Relaxed surfaces of ZnHfO3 (R3c)

Miller indices refer to the conventional cell with roughly a = 5.3 Å, c = 14.2 Å. A slab's termination, or an adsorbate's site, needn't be the most stable one. Unless it was free, the lattice is the bulk crystal's, which may come from another functional.

A (11-26) slab (12 Hf, 36 O and 12 Zn atoms), relaxed in r2SCAN with the first 20 atoms held:
60
Lattice="7.7468 0 0 -3.6023 8.4109 0 0 0 24.644" pbc="T T F"
Zn -0.578 1.411 11.043
Zn 3.295 1.411 11.043
O 0.546 5.31 11.077
O -0.629 7.861 11.146
O 1.581 2.401 11.252
Hf -2.52 7.216 11.596
Hf 1.354 7.216 11.596
O 3.244 6.431 11.655
O 5.455 0.777 11.83
O 4.419 3.388 11.761
O 0.546 0.334 12.848
Zn -0.307 4.845 12.814
Zn 3.566 4.845 12.814
O -0.629 2.884 12.917
O -2.021 5.835 13.024
O 3.244 1.454 13.426
Hf 1.354 2.239 13.367
Hf 5.227 2.239 13.367
O 0.817 6.822 13.533
O 1.852 4.211 13.601
O 6.606 1.005 7.496
O 4.638 6.879 7.598
Zn -0.946 3.013 7.662
O 4.937 3.617 7.711
O -0.695 8.164 7.74
Zn 3.141 3.078 7.779
O 1.43 2.351 7.989
Hf 0.81 0.372 8.074
O -0.066 4.722 8.147
Zn -1.335 6.146 8.152
Hf 4.773 0.318 8.254
Zn 3.472 6.305 9.097
O 2.91 4.406 9.34
O 4.197 1.771 9.381
O 1.808 7.35 9.412
Hf 0.963 3.901 9.81
O 0.387 0.078 9.945
O -0.934 2.934 9.887
Hf 4.966 3.806 9.887
O -2.385 5.758 9.977
Zn 3.563 8.081 14.246
O 4.658 3.75 14.49
O 3.452 6.267 14.647
Zn -0.057 8.146 14.582
O 5.845 0.939 14.818
O -0.413 4.96 15.204
O 0.892 1.868 15.322
Hf 5.345 5.515 15.287
Hf 1.567 5.616 15.31
O -1.751 7.606 15.49
O 1.149 7.38 16.221
Zn -0.069 3.459 16.482
Hf 1.542 0.679 16.69
O 1.778 4.168 16.681
Hf 5.615 0.803 16.826
Zn 3.684 3.453 16.922
O 4.638 5.07 16.985
O 3.461 1.46 17.087
O 6.108 2.653 17.086
O 7.496 0.261 17.386

A (11-20) slab (12 Hf, 36 O and 12 Zn atoms), relaxed in r2SCAN with the first 22 atoms held:
60
Lattice="5.6663 0 0 0.7413 7.7113 0 0 0 30.2477" pbc="T T F"
O 2.372 7.014 12.182
O 5.205 7.014 12.783
O 1.294 4.266 12.942
O 2.805 1.9 13.044
Zn 0.56 2.167 13.803
Hf 3.201 3.854 13.803
Zn 0.931 6.023 13.803
Hf 3.572 7.71 13.803
O 3.175 5.756 14.562
O 0.923 0.41 14.665
O 4.835 3.158 14.824
O 2.001 3.158 15.424
O 3.756 0.41 15.583
O 6.009 5.756 15.685
Zn 3.393 2.167 16.445
Hf 6.034 3.854 16.445
Zn 3.764 6.023 16.445
Hf 6.405 7.71 16.445
O 5.638 1.9 17.204
O 4.127 4.266 17.306
O 2.372 7.014 17.465
O 5.205 7.014 18.065
O 5.065 7.013 7.512
O 1.253 4.121 7.807
O 2.743 1.928 7.883
Zn 6.078 5.711 8.304
Zn 0.677 2.26 8.501
Hf 2.926 0.053 8.588
Hf 3.026 3.797 8.708
O 3.206 5.766 9.239
O 0.892 0.463 9.301
O 4.875 3.179 9.49
O 3.773 0.41 10.336
O 2.09 3.19 10.331
O 5.982 5.748 10.384
Zn 3.791 6.042 11.148
Hf 0.8 7.671 11.072
Zn 3.522 2.138 11.247
Hf 6.004 3.869 11.184
O 5.617 1.888 11.896
O 4.14 4.28 12.039
O 1.307 4.28 18.209
O 2.784 1.888 18.352
Zn 0.689 2.138 19.001
Hf 3.171 3.869 19.063
Zn 0.957 6.042 19.1
Hf 3.634 7.671 19.176
O 0.94 0.41 19.912
O 4.923 3.19 19.917
O 3.148 5.748 19.863
O 2.042 3.179 20.758
O 3.726 0.463 20.947
O 6.04 5.766 21.009
Hf 5.859 3.797 21.54
Hf 0.093 0.053 21.66
Zn 3.51 2.26 21.747
Zn 3.245 5.711 21.943
O 5.576 1.928 22.365
O 4.087 4.121 22.441
O 2.232 7.013 22.736

A (11-26) slab (18 Hf, 54 O and 18 Zn atoms), relaxed in r2SCAN with the first 30 atoms held:
90
Lattice="7.7468 0 0 -3.6023 8.4109 0 0 0 29.9578" pbc="T T F"
O 0.546 0.334 12.848
Zn -0.307 4.845 12.814
Zn 3.566 4.845 12.814
O -0.629 2.884 12.917
O -2.021 5.835 13.024
O 3.244 1.454 13.426
Hf 1.354 2.239 13.367
Hf 5.227 2.239 13.367
O 0.817 6.822 13.533
O 1.852 4.211 13.601
O 4.69 3.768 14.62
Zn -0.036 8.279 14.585
Zn 3.837 8.279 14.585
O 3.515 6.318 14.688
O 5.726 0.858 14.795
Hf -2.249 5.673 15.139
Hf 1.625 5.673 15.139
O -0.358 4.888 15.197
O 0.817 1.845 15.304
O -1.75 7.645 15.373
Zn -0.036 3.303 16.356
Zn 3.837 3.303 16.356
O 1.088 7.202 16.391
O 3.515 1.341 16.46
O 2.124 4.292 16.566
Hf 1.625 0.696 16.91
Hf 5.498 0.696 16.91
O 3.786 8.322 16.969
O 5.997 2.668 17.144
O 4.962 5.279 17.075
O 6.563 0.958 7.547
O 4.596 6.85 7.645
Zn -0.959 2.96 7.661
O 4.882 3.449 7.716
Zn 3.06 3.036 7.779
O -0.734 8.167 7.776
O 1.336 2.35 7.964
Hf 0.768 0.347 8.107
O -0.144 4.708 8.125
Zn -1.373 6.15 8.16
Hf 4.716 0.351 8.337
Zn 3.437 6.297 9.168
O 2.868 4.394 9.308
O 1.758 7.335 9.436
O 4.077 1.738 9.515
Hf 0.909 3.916 9.769
O -0.97 2.898 9.902
Hf 4.929 3.736 9.865
O 0.414 0.059 9.986
O -2.382 5.701 10.009
O 0.569 5.291 11.107
Zn -0.504 1.412 11.184
Zn 3.156 1.401 11.216
O 1.481 2.464 11.188
O -0.609 7.863 11.198
O 3.266 6.442 11.636
Hf -2.475 7.179 11.589
Hf 1.348 7.199 11.615
O 4.371 3.37 11.754
O 5.494 0.745 11.854
O 1.065 2.281 18.102
Zn 4.129 6.789 18.25
O -0.076 4.822 18.257
Zn 0.232 6.838 18.275
O -1.5 7.824 18.361
Hf 1.918 4.208 18.685
Hf 5.749 4.225 18.694
O 5.003 0.269 18.82
O 3.79 3.299 18.858
O 2.378 6.134 18.989
Zn -0.082 1.626 19.468
O 5.188 5.734 19.821
Zn 4.124 1.612 19.898
O 3.987 8.236 19.981
O 6.385 2.885 20.133
O 0.124 6.924 20.544
O 1.422 3.817 20.627
Hf -1.868 7.507 20.649
Hf 2.129 7.547 20.683
O 2.417 1.131 20.846
O 5.3 0.908 21.549
Zn 0.458 5.381 21.785
Hf 2.098 2.649 22
O 2.308 6.086 22.033
Hf 6.17 2.751 22.131
Zn 4.261 5.383 22.276
O -2.619 7.051 22.323
O 4.012 3.403 22.426
O -1.153 4.628 22.375
O 0.304 2.26 22.722
